Relaxed structures from a DFT study of the reaction O-H* + O-MoCl4* → (O)2MoCl3* + HCl (later ligand exchange; following O-H* + MoCl5 → O-MoCl4* + HCl; the grafted Mo is bonded to one O of the surface) on hydroxylated α-Al2O3(0001), with 15.3 bridging OH per nm²

They can include metastable forms and reference structures, such as a clean host or a free molecule. Learned potentials proposed many of the starting structures, and made any amorphous part.

A slab (Al49Cl4H20MoO84, net moment 1 μB), relaxed in r2SCAN+rVV10 with the first 35 atoms held:
158
Lattice="12.5758 0 0 -6.2879 10.891 0 0 0 22.5" pbc="T T F"
Al 0.001 0 6
Al 8.085 1.556 6
Al 3.594 3.112 6
Al -0.897 4.668 6
Al 7.187 6.224 6
Al 2.696 7.78 6
Al -1.796 9.335 6
O 11.002 0.59 6.137
O 1.299 1.069 6.137
O 3.871 1.453 6.137
O 6.511 2.146 6.137
O 9.383 2.625 6.137
O -0.621 3.009 6.137
O 2.019 3.702 6.137
O 4.892 4.181 6.137
O 7.464 4.565 6.137
O -2.472 5.258 6.137
O 0.401 5.737 6.137
O 2.972 6.121 6.137
O 5.612 6.814 6.137
O -4.091 7.293 6.137
O -1.519 7.677 6.137
O 1.121 8.369 6.137
O 3.994 8.848 6.137
O 6.565 9.233 6.137
O -3.37 9.925 6.137
O -0.498 10.404 6.137
O 2.074 10.789 6.137
Al 5.391 1.038 7.002
Al 0.899 2.594 7.002
Al 8.984 4.149 7.002
Al 4.492 5.705 7.002
Al 0.001 7.261 7.002
Al -4.491 8.817 7.002
Al 3.594 10.373 7.002
Al 2.695 0.516 7.283
Al 10.779 2.072 7.282
Al 6.293 3.63 7.281
Al 1.797 5.188 7.278
Al -2.697 6.743 7.276
Al 5.39 8.3 7.284
Al 0.902 9.856 7.279
O 4.278 0.07 8.28
O 6.79 0.559 8.277
O 9.6 0.931 8.277
O -0.211 1.622 8.282
O 2.297 2.126 8.295
O 5.111 2.494 8.286
O 7.869 3.174 8.28
O 10.38 3.667 8.271
O 0.623 4.045 8.292
O 3.378 4.725 8.287
O 5.885 5.217 8.287
O 8.696 5.596 8.274
O -1.122 6.292 8.264
O 1.401 6.782 8.275
O 4.204 7.149 8.28
O 6.971 7.844 8.276
O -3.091 8.341 8.272
O -0.286 8.715 8.276
O 2.478 9.401 8.275
O 4.994 9.894 8.276
O -4.773 10.271 8.277
Al 3.607 3.11 9.142
Al -0.917 4.668 9.135
Al 8.092 1.55 9.157
Al 7.19 6.222 9.153
Al 2.695 7.787 9.155
Al -1.802 9.338 9.152
Al -6.285 10.887 9.161
Al 5.406 1.027 9.616
Al 0.891 2.586 9.62
Al 8.971 4.141 9.615
Al 4.501 5.708 9.615
Al -0.013 7.291 9.588
Al -4.491 8.814 9.611
Al 3.598 10.368 9.618
O 3.866 1.667 10.45
O 0.16 5.647 10.41
O 8.312 7.179 10.45
O 8.364 0.113 10.462
O 11.193 0.477 10.466
O 1.121 0.966 10.472
O 6.699 2.035 10.466
O 9.201 2.513 10.466
O -0.624 3.234 10.459
O 2.231 3.622 10.535
O 4.678 4.087 10.53
O 7.458 4.785 10.464
O -2.299 5.136 10.461
O 2.967 6.299 10.463
O 5.81 6.701 10.455
O -1.522 7.899 10.456
O 1.318 8.234 10.461
O 3.813 8.728 10.451
O 6.573 9.462 10.458
O -3.18 9.809 10.462
O -0.67 10.287 10.467
Al 1.677 5.229 11.244
Al 2.694 0.49 11.401
Al 10.78 2.063 11.399
Al 6.309 3.639 11.417
Al -2.693 6.736 11.386
Al 5.415 8.304 11.402
Al 0.929 9.825 11.394
Al 12.554 0.013 11.746
Al 8.063 1.566 11.73
Al 3.62 3.041 11.704
Al -0.943 4.671 11.716
Al 7.189 6.25 11.722
Al 2.749 7.766 11.745
Al -1.798 9.344 11.721
O 5.144 2.641 12.548
O 0.653 4.236 12.512
O 1.687 6.549 12.542
O 6.943 0.419 12.605
O 9.605 1.099 12.568
O -0.42 1.544 12.625
O 2.456 1.997 12.586
O 7.662 3.094 12.622
O -2.039 3.551 12.618
O 6.023 5.151 12.591
O 8.72 5.758 12.559
O -1.309 6.204 12.605
H -0.604 6.871 12.619
O 4.286 7.377 12.577
O 6.81 7.779 12.594
O -2.937 8.22 12.591
H 7.564 8.389 12.628
O -0.259 8.837 12.569
O 2.282 9.279 12.617
O 5.124 9.78 12.582
O -4.761 10.439 12.572
O -2.209 10.86 12.617
H 4.832 0.58 12.663
H 0.332 2.158 12.656
H 8.412 3.709 12.68
H 4.591 6.472 12.725
H 3.044 9.88 12.685
O 3.349 4.438 13.331
H 0.727 4.514 13.434
H 5.348 9.419 13.444
H 7.299 0.172 13.462
H 9.779 1.311 13.485
H 2.703 1.76 13.486
H 5.365 2.747 13.48
H -1.675 3.284 13.466
H 6.261 4.913 13.495
H 8.872 5.972 13.479
H 1.545 6.474 13.489
H -2.614 7.963 13.458
H -0.1 9.104 13.475
H -4.592 10.622 13.496
Mo 3.364 4.511 15.031
Cl 5.526 3.723 15.524
Cl 1.174 5.311 15.478
Cl 4.089 6.543 15.788
Cl 2.613 2.479 15.854

A slab (Al49Cl4H20MoO84, net moment 1 μB), relaxed in r2SCAN+rVV10 with the first 35 atoms held:
158
Lattice="12.5758 0 0 -6.2879 10.891 0 0 0 22.5" pbc="T T F"
Al 0.001 0 6
Al 8.085 1.556 6
Al 3.594 3.112 6
Al -0.897 4.668 6
Al 7.187 6.224 6
Al 2.696 7.78 6
Al -1.796 9.335 6
O 11.002 0.59 6.137
O 1.299 1.069 6.137
O 3.871 1.453 6.137
O 6.511 2.146 6.137
O 9.383 2.625 6.137
O -0.621 3.009 6.137
O 2.019 3.702 6.137
O 4.892 4.181 6.137
O 7.464 4.565 6.137
O -2.472 5.258 6.137
O 0.401 5.737 6.137
O 2.972 6.121 6.137
O 5.612 6.814 6.137
O -4.091 7.293 6.137
O -1.519 7.677 6.137
O 1.121 8.369 6.137
O 3.994 8.848 6.137
O 6.565 9.233 6.137
O -3.37 9.925 6.137
O -0.498 10.404 6.137
O 2.074 10.789 6.137
Al 5.391 1.038 7.002
Al 0.899 2.594 7.002
Al 8.984 4.149 7.002
Al 4.492 5.705 7.002
Al 0.001 7.261 7.002
Al -4.491 8.817 7.002
Al 3.594 10.373 7.002
Al 2.695 0.516 7.283
Al 10.779 2.072 7.282
Al 6.293 3.63 7.281
Al 1.797 5.188 7.278
Al -2.697 6.743 7.277
Al 5.39 8.299 7.284
Al 0.901 9.856 7.279
O 4.278 0.07 8.28
O 6.79 0.559 8.277
O 9.6 0.931 8.277
O -0.212 1.622 8.282
O 2.297 2.126 8.295
O 5.112 2.494 8.285
O 7.87 3.173 8.28
O 10.38 3.667 8.271
O 0.623 4.046 8.293
O 3.378 4.724 8.287
O 5.885 5.217 8.286
O 8.696 5.597 8.273
O -1.122 6.291 8.265
O 1.401 6.781 8.274
O 4.204 7.149 8.279
O 6.971 7.844 8.275
O -3.092 8.341 8.272
O -0.285 8.715 8.276
O 2.478 9.4 8.275
O 4.994 9.893 8.277
O -4.773 10.271 8.277
Al 3.607 3.109 9.142
Al -0.917 4.667 9.136
Al 8.092 1.551 9.157
Al 7.19 6.223 9.152
Al 2.696 7.786 9.153
Al -1.802 9.339 9.151
Al -6.285 10.887 9.161
Al 5.406 1.028 9.616
Al 0.891 2.586 9.621
Al 8.971 4.141 9.614
Al 4.502 5.706 9.616
Al -0.014 7.29 9.588
Al -4.493 8.815 9.611
Al 3.597 10.368 9.618
O 3.864 1.665 10.449
O 0.162 5.648 10.413
O 8.313 7.18 10.449
O 8.364 0.113 10.462
O 11.192 0.476 10.467
O 1.12 0.967 10.473
O 6.7 2.036 10.467
O 9.202 2.514 10.467
O -0.626 3.234 10.457
O 2.23 3.621 10.537
O 4.679 4.084 10.531
O 7.459 4.786 10.463
O -2.299 5.136 10.461
O 2.968 6.297 10.462
O 5.809 6.704 10.452
O -1.522 7.899 10.454
O 1.318 8.233 10.46
O 3.812 8.726 10.451
O 6.572 9.462 10.459
O -3.182 9.808 10.461
O -0.671 10.288 10.465
Al 1.679 5.232 11.25
Al 2.693 0.489 11.4
Al 10.782 2.062 11.4
Al 6.312 3.644 11.422
Al -2.69 6.737 11.388
Al 5.411 8.301 11.405
Al 0.926 9.827 11.394
Al 12.553 0.01 11.746
Al 8.065 1.569 11.73
Al 3.616 3.039 11.702
Al -0.946 4.671 11.717
Al 7.192 6.253 11.719
Al 2.743 7.767 11.74
Al -1.799 9.341 11.721
O 5.147 2.656 12.545
O 0.651 4.238 12.502
O 1.658 6.566 12.546
O 6.941 0.425 12.607
O 9.605 1.098 12.568
O -0.421 1.54 12.626
O 2.463 1.993 12.601
O 7.664 3.094 12.627
O -2.037 3.548 12.62
O 6.02 5.156 12.575
O 8.721 5.758 12.559
O -1.31 6.203 12.606
H -0.587 6.849 12.628
O 4.276 7.37 12.585
O 6.807 7.778 12.594
O -2.937 8.219 12.592
H 7.556 8.392 12.632
O -0.259 8.843 12.564
O 2.282 9.282 12.615
O 5.121 9.776 12.582
O -4.761 10.438 12.573
O -2.209 10.859 12.614
H 4.843 0.565 12.656
H 0.335 2.148 12.666
H 8.412 3.71 12.685
H 4.586 6.464 12.717
H 3.044 9.882 12.681
O 3.325 4.439 13.315
H 0.731 4.431 13.441
H 5.34 9.421 13.447
H 7.299 0.169 13.461
H 9.78 1.31 13.485
H 2.777 1.733 13.476
H 5.352 2.637 13.482
H -1.671 3.28 13.467
H 6.227 4.956 13.494
H 8.869 5.977 13.479
H 1.729 6.487 13.503
H -2.611 7.962 13.457
H -0.093 9.088 13.475
H -4.598 10.637 13.495
Mo 3.312 4.424 15.016
Cl 3.942 2.228 15.55
Cl 1.164 3.753 15.631
Cl 2.641 6.563 15.624
Cl 5.43 5.025 15.757

A slab (Al49Cl4H20MoO84, net moment 1 μB), relaxed in r2SCAN+rVV10 with the first 35 atoms held:
158
Lattice="12.5758 0 0 -6.2879 10.891 0 0 0 22.5" pbc="T T F"
Al 0.001 0 6
Al 8.085 1.556 6
Al 3.594 3.112 6
Al -0.897 4.668 6
Al 7.187 6.224 6
Al 2.696 7.78 6
Al -1.796 9.335 6
O 11.002 0.59 6.137
O 1.299 1.069 6.137
O 3.871 1.453 6.137
O 6.511 2.146 6.137
O 9.383 2.625 6.137
O -0.621 3.009 6.137
O 2.019 3.702 6.137
O 4.892 4.181 6.137
O 7.464 4.565 6.137
O -2.472 5.258 6.137
O 0.401 5.737 6.137
O 2.972 6.121 6.137
O 5.612 6.814 6.137
O -4.091 7.293 6.137
O -1.519 7.677 6.137
O 1.121 8.369 6.137
O 3.994 8.848 6.137
O 6.565 9.233 6.137
O -3.37 9.925 6.137
O -0.498 10.404 6.137
O 2.074 10.789 6.137
Al 5.391 1.038 7.002
Al 0.899 2.594 7.002
Al 8.984 4.149 7.002
Al 4.492 5.705 7.002
Al 0.001 7.261 7.002
Al -4.491 8.817 7.002
Al 3.594 10.373 7.002
Al 2.695 0.516 7.284
Al 10.779 2.071 7.282
Al 6.293 3.63 7.281
Al 1.797 5.188 7.279
Al -2.696 6.743 7.278
Al 5.39 8.299 7.284
Al 0.901 9.856 7.279
O 4.278 0.07 8.28
O 6.79 0.56 8.278
O 9.6 0.931 8.277
O -0.212 1.622 8.282
O 2.297 2.125 8.295
O 5.112 2.494 8.286
O 7.869 3.173 8.28
O 10.379 3.667 8.271
O 0.623 4.046 8.292
O 3.378 4.725 8.287
O 5.885 5.216 8.286
O 8.696 5.597 8.273
O -1.122 6.292 8.265
O 1.401 6.782 8.274
O 4.204 7.149 8.279
O 6.972 7.844 8.275
O -3.091 8.341 8.272
O -0.285 8.715 8.276
O 2.478 9.4 8.275
O 4.994 9.893 8.277
O -4.773 10.271 8.277
Al 3.607 3.109 9.143
Al -0.917 4.668 9.136
Al 8.092 1.551 9.158
Al 7.189 6.222 9.151
Al 2.696 7.786 9.153
Al -1.802 9.339 9.152
Al -6.285 10.887 9.161
Al 5.406 1.028 9.617
Al 0.891 2.586 9.621
Al 8.971 4.141 9.615
Al 4.501 5.705 9.617
Al -0.014 7.29 9.589
Al -4.492 8.815 9.611
Al 3.597 10.368 9.618
O 0.162 5.649 10.414
O 8.313 7.18 10.449
O 8.364 0.113 10.462
O 11.192 0.476 10.466
O 1.119 0.966 10.471
O 3.866 1.666 10.451
O 6.699 2.037 10.469
O 9.201 2.514 10.467
O -0.626 3.234 10.456
O 2.231 3.622 10.534
O 4.678 4.084 10.533
O 7.459 4.785 10.463
O -2.298 5.137 10.46
O 2.967 6.297 10.463
O 5.809 6.703 10.451
O -1.522 7.9 10.454
O 1.318 8.231 10.462
O 3.812 8.726 10.451
O 6.572 9.461 10.458
O -3.181 9.808 10.461
O -0.671 10.288 10.466
Al 1.678 5.231 11.251
Al 2.692 0.488 11.401
Al 10.782 2.062 11.4
Al 6.312 3.644 11.422
Al -2.691 6.738 11.388
Al 5.412 8.302 11.403
Al 0.927 9.827 11.395
Al 12.553 0.01 11.746
Al 8.064 1.569 11.731
Al 3.616 3.037 11.704
Al -0.945 4.672 11.716
Al 7.192 6.253 11.719
Al 2.744 7.767 11.74
Al -1.799 9.343 11.721
O 0.651 4.239 12.5
O 6.944 0.423 12.608
O 9.606 1.099 12.568
O -0.42 1.541 12.623
O 2.456 1.991 12.593
O 5.146 2.653 12.554
O 7.663 3.095 12.626
O -2.036 3.549 12.619
O 6.019 5.157 12.573
O 8.72 5.758 12.559
O -1.31 6.204 12.604
O 1.665 6.564 12.555
H -0.587 6.851 12.628
O 4.278 7.37 12.581
O 6.807 7.778 12.594
O -2.938 8.22 12.591
H 7.557 8.392 12.632
O -0.258 8.844 12.565
O 2.284 9.281 12.614
O 5.121 9.777 12.582
O -4.762 10.436 12.572
O -2.211 10.858 12.615
H 4.837 0.569 12.662
H 0.337 2.149 12.659
H 8.411 3.712 12.685
H 4.588 6.463 12.713
H 3.046 9.882 12.68
O 3.324 4.426 13.32
H 0.731 4.434 13.44
H 5.34 9.421 13.447
H 7.308 0.165 13.459
H 9.781 1.308 13.485
H 2.75 1.743 13.478
H 5.36 2.666 13.488
H -1.672 3.283 13.468
H 6.22 4.957 13.494
H 8.867 5.975 13.479
H 1.748 6.482 13.51
H -2.615 7.965 13.458
H -0.096 9.09 13.476
H -4.595 10.635 13.494
Mo 3.319 4.418 15.021
Cl 3.706 2.174 15.584
Cl 1.107 3.995 15.644
Cl 2.898 6.611 15.63
Cl 5.509 4.773 15.728

A slab (Al49Cl4H20MoO84, net moment 1 μB), relaxed in r2SCAN+rVV10 with the first 35 atoms held:
158
Lattice="12.5758 0 0 -6.2879 10.891 0 0 0 22.5" pbc="T T F"
Al 0.001 0 6
Al 8.085 1.556 6
Al 3.594 3.112 6
Al -0.897 4.668 6
Al 7.187 6.224 6
Al 2.696 7.78 6
Al -1.796 9.335 6
O 11.002 0.59 6.137
O 1.299 1.069 6.137
O 3.871 1.453 6.137
O 6.511 2.146 6.137
O 9.383 2.625 6.137
O -0.621 3.009 6.137
O 2.019 3.702 6.137
O 4.892 4.181 6.137
O 7.464 4.565 6.137
O -2.472 5.258 6.137
O 0.401 5.737 6.137
O 2.972 6.121 6.137
O 5.612 6.814 6.137
O -4.091 7.293 6.137
O -1.519 7.677 6.137
O 1.121 8.369 6.137
O 3.994 8.848 6.137
O 6.565 9.233 6.137
O -3.37 9.925 6.137
O -0.498 10.404 6.137
O 2.074 10.788 6.137
Al 5.39 1.038 7.002
Al 0.899 2.594 7.002
Al 8.984 4.149 7.002
Al 4.492 5.705 7.002
Al 0.001 7.261 7.002
Al -4.49 8.817 7.002
Al 3.594 10.373 7.002
Al 2.694 0.523 7.282
Al 10.78 2.073 7.278
Al 6.287 3.631 7.28
Al 1.8 5.187 7.282
Al -2.695 6.742 7.278
Al 5.39 8.299 7.282
Al 0.901 9.855 7.282
O 4.267 0.068 8.286
O 6.786 0.56 8.276
O 9.596 0.932 8.275
O -0.213 1.623 8.279
O 2.3 2.118 8.278
O 5.106 2.49 8.278
O 7.868 3.175 8.28
O 10.384 3.663 8.265
O 0.619 4.044 8.274
O 3.379 4.735 8.281
O 5.893 5.225 8.275
O 8.699 5.602 8.277
O -1.119 6.294 8.292
O 1.398 6.784 8.276
O 4.209 7.157 8.277
O 6.975 7.847 8.28
O -3.089 8.344 8.283
O -0.291 8.706 8.289
O 2.477 9.401 8.276
O 4.994 9.897 8.275
O -4.768 10.27 8.287
Al -0.889 4.65 9.14
Al -1.799 9.345 9.145
Al -0.001 0.005 9.156
Al 8.085 1.547 9.156
Al 3.596 3.116 9.16
Al 7.181 6.22 9.15
Al 2.698 7.78 9.152
Al 5.39 1.055 9.616
Al 0.907 2.594 9.618
Al 8.966 4.123 9.593
Al 4.492 5.709 9.617
Al 0.007 7.261 9.614
Al -4.5 8.832 9.613
Al 3.594 10.379 9.612
O -2.278 5.098 10.418
O -0.673 10.296 10.442
O 8.361 0.122 10.459
O 11.188 0.486 10.461
O 1.118 0.966 10.469
O 3.868 1.687 10.461
O 6.699 2.043 10.468
O 9.199 2.514 10.461
O -0.613 3.232 10.465
O 2.208 3.597 10.471
O 4.717 4.084 10.473
O 7.479 4.804 10.467
O 0.216 5.63 10.458
O 2.97 6.349 10.461
O 5.807 6.708 10.456
O 8.323 7.208 10.46
O -1.564 7.914 10.508
O 1.305 8.26 10.459
O 3.804 8.746 10.457
O 6.559 9.467 10.457
O -3.192 9.793 10.528
Al -2.675 6.637 11.244
Al 2.691 0.541 11.412
Al 10.783 2.08 11.394
Al 6.305 3.65 11.408
Al 1.807 5.191 11.402
Al 5.376 8.309 11.38
Al 0.923 9.856 11.396
Al 12.552 0.029 11.73
Al 8.064 1.576 11.732
Al 3.582 3.143 11.738
Al -0.897 4.69 11.723
Al 7.177 6.281 11.735
Al 2.674 7.799 11.728
Al -1.759 9.422 11.71
O 8.758 5.959 12.537
O -1.352 6.263 12.527
O -0.267 8.882 12.532
O 4.099 0.034 12.573
O 6.928 0.448 12.587
H 4.834 0.667 12.643
O 9.61 1.115 12.56
O -0.428 1.556 12.621
O 2.447 2.015 12.612
O 5.129 2.679 12.574
O 7.679 3.107 12.624
O -2.066 3.595 12.589
O 0.621 4.23 12.581
O 3.172 4.665 12.626
O 6.08 5.138 12.617
O 1.531 6.68 12.59
H -0.607 6.883 12.587
O 4.215 7.322 12.557
O 6.737 7.806 12.575
O 2.277 9.322 12.617
O 5.124 9.796 12.599
O -4.773 10.445 12.589
H 0.325 2.168 12.663
H 8.465 3.677 12.651
H 3.911 5.295 12.663
H 7.404 8.501 12.667
H 3.034 9.93 12.659
O -2.843 8.503 13.25
H 7.193 0.186 13.471
H 9.795 1.281 13.484
H 2.756 1.741 13.482
H 5.287 2.879 13.496
H -1.757 3.348 13.464
H 0.796 4.44 13.498
H 6.42 4.892 13.481
H 9.057 5.935 13.451
H 1.83 6.448 13.471
H 4.411 7.533 13.47
H -0.118 8.996 13.476
H 5.461 9.539 13.462
H -4.651 10.716 13.506
Mo -2.946 8.567 14.952
Cl -3.341 10.807 15.549
Cl -2.634 6.352 15.611
Cl 7.424 8.251 15.587
Cl -0.771 8.941 15.71

A slab (Al49Cl3H19MoO84, net moment 1 μB), relaxed in r2SCAN+rVV10 with the first 35 atoms held:
156
Lattice="12.5758 0 0 -6.2879 10.891 0 0 0 22.5" pbc="T T F"
Al 0.001 0 6
Al 8.085 1.556 6
Al 3.594 3.112 6
Al -0.897 4.668 6
Al 7.187 6.224 6
Al 2.696 7.78 6
Al -1.796 9.335 6
O 11.002 0.59 6.137
O 1.299 1.069 6.137
O 3.871 1.453 6.137
O 6.511 2.146 6.137
O 9.383 2.625 6.137
O -0.621 3.009 6.137
O 2.019 3.702 6.137
O 4.892 4.181 6.137
O 7.464 4.565 6.137
O -2.472 5.258 6.137
O 0.401 5.737 6.137
O 2.972 6.121 6.137
O 5.612 6.814 6.137
O -4.091 7.293 6.137
O -1.519 7.677 6.137
O 1.121 8.369 6.137
O 3.994 8.848 6.137
O 6.565 9.233 6.137
O -3.37 9.925 6.137
O -0.498 10.404 6.137
O 2.074 10.788 6.137
Al 5.39 1.038 7.002
Al 0.899 2.594 7.002
Al 8.984 4.149 7.002
Al 4.492 5.705 7.002
Al 0.001 7.261 7.002
Al -4.49 8.817 7.002
Al 3.594 10.373 7.002
Al 2.692 0.523 7.279
Al 10.781 2.073 7.282
Al 6.288 3.631 7.28
Al 1.799 5.187 7.281
Al -2.695 6.74 7.278
Al 5.389 8.299 7.283
Al 0.903 9.855 7.281
O 4.272 0.069 8.276
O 6.788 0.559 8.28
O 9.599 0.93 8.28
O -0.215 1.623 8.282
O 2.299 2.114 8.277
O 5.109 2.489 8.277
O 7.869 3.174 8.284
O 10.382 3.667 8.272
O 0.614 4.046 8.273
O 3.382 4.735 8.276
O 5.894 5.223 8.275
O 8.698 5.602 8.279
O -1.118 6.292 8.287
O 1.397 6.784 8.278
O 4.208 7.157 8.277
O 6.974 7.848 8.283
O -3.091 8.344 8.278
O -0.288 8.709 8.283
O 2.478 9.4 8.279
O 4.996 9.893 8.282
O -4.774 10.268 8.287
Al -0.894 4.657 9.149
Al 7.182 6.221 9.148
Al -1.798 9.346 9.12
Al 12.569 0.003 9.169
Al 8.091 1.547 9.162
Al 3.595 3.116 9.151
Al 2.698 7.78 9.155
Al 5.4 1.05 9.611
Al 0.898 2.602 9.614
Al 8.973 4.126 9.604
Al 4.488 5.704 9.615
Al 0.006 7.259 9.612
Al -4.497 8.83 9.611
Al 3.596 10.376 9.62
O 2.212 3.608 10.444
O -2.29 5.118 10.443
O 8.36 0.118 10.468
O 11.196 0.468 10.476
O 1.105 0.957 10.46
O 3.879 1.676 10.453
O 6.701 2.035 10.473
O 9.203 2.509 10.466
O -0.617 3.235 10.464
O 4.718 4.075 10.469
O 7.478 4.795 10.475
O 0.208 5.632 10.462
O 2.968 6.348 10.46
O 5.801 6.698 10.452
O 8.315 7.207 10.467
O -1.559 7.899 10.472
O 1.3 8.261 10.465
O 3.807 8.743 10.465
O 6.578 9.456 10.488
O -3.185 9.829 10.49
O -0.677 10.296 10.453
Al 2.673 0.571 11.35
Al -2.693 6.671 11.303
Al 10.794 2.067 11.398
Al 6.3 3.624 11.413
Al 1.799 5.189 11.397
Al 5.375 8.296 11.391
Al 0.921 9.854 11.419
Al 8.072 1.569 11.74
Al 3.584 3.151 11.725
Al -0.913 4.697 11.733
Al 7.161 6.238 11.721
Al 2.67 7.796 11.73
Al -1.754 9.35 11.65
Al 0.013 0.009 11.773
O 2.418 2.03 12.503
O -0.278 8.88 12.544
O 6.926 0.445 12.606
O 9.618 1.099 12.567
O -0.413 1.549 12.618
O 5.111 2.644 12.577
O 7.676 3.096 12.63
O -2.057 3.574 12.594
O 0.615 4.232 12.575
O 3.167 4.662 12.621
O 6.053 5.105 12.61
O 8.729 5.906 12.574
O -1.368 6.26 12.562
O 1.529 6.676 12.59
H -0.634 6.89 12.642
O 4.207 7.317 12.565
O 6.718 7.744 12.588
H 7.434 8.385 12.612
O 2.284 9.32 12.624
O 5.169 9.775 12.632
O -2.206 10.867 12.621
H 0.339 2.163 12.651
H 8.448 3.683 12.669
H 3.902 5.296 12.666
H 3.037 9.932 12.663
O -4.706 10.503 12.691
H 4.787 0.626 12.823
O -2.963 8.511 12.85
H 2.516 1.829 13.446
H 7.218 0.17 13.478
H 9.806 1.271 13.489
H 5.234 2.871 13.5
H -1.734 3.32 13.462
H 0.804 4.43 13.492
H 6.4 4.856 13.47
H 8.956 6.181 13.464
H 1.837 6.439 13.467
H 4.389 7.555 13.474
H -0.255 8.995 13.502
H 5.521 9.52 13.492
Mo -3.485 9.776 14.012
Cl 2.937 0.926 15.242
Cl -5.09 8.875 15.364
Cl -1.674 9.07 15.44

A slab (Al49Cl3H19MoO84, net moment 1 μB), relaxed in r2SCAN+rVV10 with the first 35 atoms held:
156
Lattice="12.5758 0 0 -6.2879 10.891 0 0 0 22.5" pbc="T T F"
Al 0.001 0 6
Al 8.085 1.556 6
Al 3.594 3.112 6
Al -0.897 4.668 6
Al 7.187 6.224 6
Al 2.696 7.78 6
Al -1.796 9.335 6
O 11.002 0.59 6.137
O 1.299 1.069 6.137
O 3.871 1.453 6.137
O 6.511 2.146 6.137
O 9.383 2.625 6.137
O -0.621 3.009 6.137
O 2.019 3.702 6.137
O 4.892 4.181 6.137
O 7.464 4.565 6.137
O -2.472 5.258 6.137
O 0.401 5.737 6.137
O 2.972 6.121 6.137
O 5.612 6.814 6.137
O -4.091 7.293 6.137
O -1.519 7.677 6.137
O 1.121 8.369 6.137
O 3.994 8.848 6.137
O 6.565 9.233 6.137
O -3.37 9.925 6.137
O -0.498 10.404 6.137
O 2.074 10.788 6.137
Al 5.39 1.038 7.002
Al 0.899 2.594 7.002
Al 8.984 4.149 7.002
Al 4.492 5.705 7.002
Al 0.001 7.261 7.002
Al -4.49 8.817 7.002
Al 3.594 10.373 7.002
Al 2.692 0.523 7.279
Al 10.781 2.073 7.282
Al 6.288 3.631 7.28
Al 1.799 5.187 7.281
Al -2.695 6.74 7.278
Al 5.389 8.299 7.284
Al 0.903 9.855 7.281
O 4.273 0.069 8.276
O 6.788 0.559 8.28
O 9.599 0.93 8.279
O -0.215 1.622 8.281
O 2.299 2.115 8.277
O 5.108 2.489 8.277
O 7.869 3.174 8.284
O 10.382 3.667 8.272
O 0.614 4.046 8.273
O 3.382 4.735 8.276
O 5.894 5.223 8.274
O 8.698 5.602 8.279
O -1.118 6.292 8.287
O 1.397 6.784 8.278
O 4.208 7.157 8.277
O 6.974 7.848 8.282
O -3.091 8.344 8.278
O -0.288 8.709 8.282
O 2.478 9.4 8.279
O 4.996 9.893 8.282
O -4.774 10.268 8.287
Al -0.894 4.657 9.149
Al 7.182 6.221 9.148
Al -1.798 9.346 9.12
Al 12.568 0.003 9.169
Al 8.091 1.547 9.162
Al 3.595 3.116 9.151
Al 2.698 7.78 9.155
Al 5.4 1.05 9.611
Al 0.898 2.602 9.614
Al 8.973 4.126 9.603
Al 4.488 5.704 9.615
Al 0.006 7.259 9.612
Al -4.497 8.83 9.611
Al 3.596 10.375 9.621
O 2.212 3.608 10.443
O -2.29 5.118 10.443
O 8.36 0.118 10.468
O 11.196 0.468 10.475
O 1.105 0.957 10.46
O 3.879 1.676 10.453
O 6.701 2.035 10.474
O 9.203 2.509 10.466
O -0.617 3.236 10.464
O 4.718 4.075 10.469
O 7.478 4.795 10.475
O 0.209 5.632 10.461
O 2.968 6.348 10.46
O 5.801 6.698 10.452
O 8.315 7.207 10.467
O -1.559 7.899 10.472
O 1.301 8.261 10.465
O 3.807 8.743 10.464
O 6.578 9.456 10.487
O -3.185 9.829 10.49
O -0.676 10.296 10.453
Al -2.693 6.67 11.302
Al 2.673 0.571 11.351
Al 10.794 2.067 11.397
Al 6.3 3.624 11.413
Al 1.799 5.189 11.397
Al 5.375 8.296 11.391
Al 0.922 9.854 11.42
Al 8.072 1.569 11.74
Al 3.585 3.151 11.725
Al -0.913 4.697 11.733
Al 7.161 6.238 11.721
Al 2.67 7.796 11.73
Al -1.753 9.35 11.651
Al 0.014 0.009 11.774
O 2.419 2.03 12.503
O -0.277 8.88 12.544
O 6.926 0.445 12.606
O 9.618 1.099 12.566
O -0.414 1.549 12.617
O 5.112 2.644 12.577
O 7.676 3.096 12.629
O -2.057 3.574 12.594
O 0.616 4.232 12.575
O 3.167 4.662 12.621
O 6.054 5.105 12.61
O 8.729 5.906 12.573
O -1.368 6.259 12.562
O 1.53 6.675 12.59
H -0.635 6.891 12.643
O 4.207 7.317 12.565
O 6.719 7.745 12.587
H 7.435 8.385 12.613
O 2.284 9.32 12.624
O 5.169 9.775 12.632
O -2.205 10.868 12.621
H 0.339 2.163 12.651
H 8.449 3.683 12.669
H 3.902 5.296 12.666
H 3.038 9.932 12.663
O -4.707 10.504 12.69
H 4.786 0.627 12.825
O -2.963 8.512 12.851
H 2.516 1.828 13.446
H 7.218 0.17 13.479
H 9.806 1.271 13.489
H 5.233 2.871 13.5
H -1.734 3.32 13.462
H 0.804 4.43 13.492
H 6.401 4.856 13.47
H 8.957 6.181 13.463
H 1.837 6.438 13.467
H 4.39 7.554 13.474
H -0.255 8.996 13.502
H 5.521 9.521 13.492
Mo -3.485 9.777 14.014
Cl 2.941 0.929 15.242
Cl -5.093 8.88 15.365
Cl -1.675 9.068 15.444
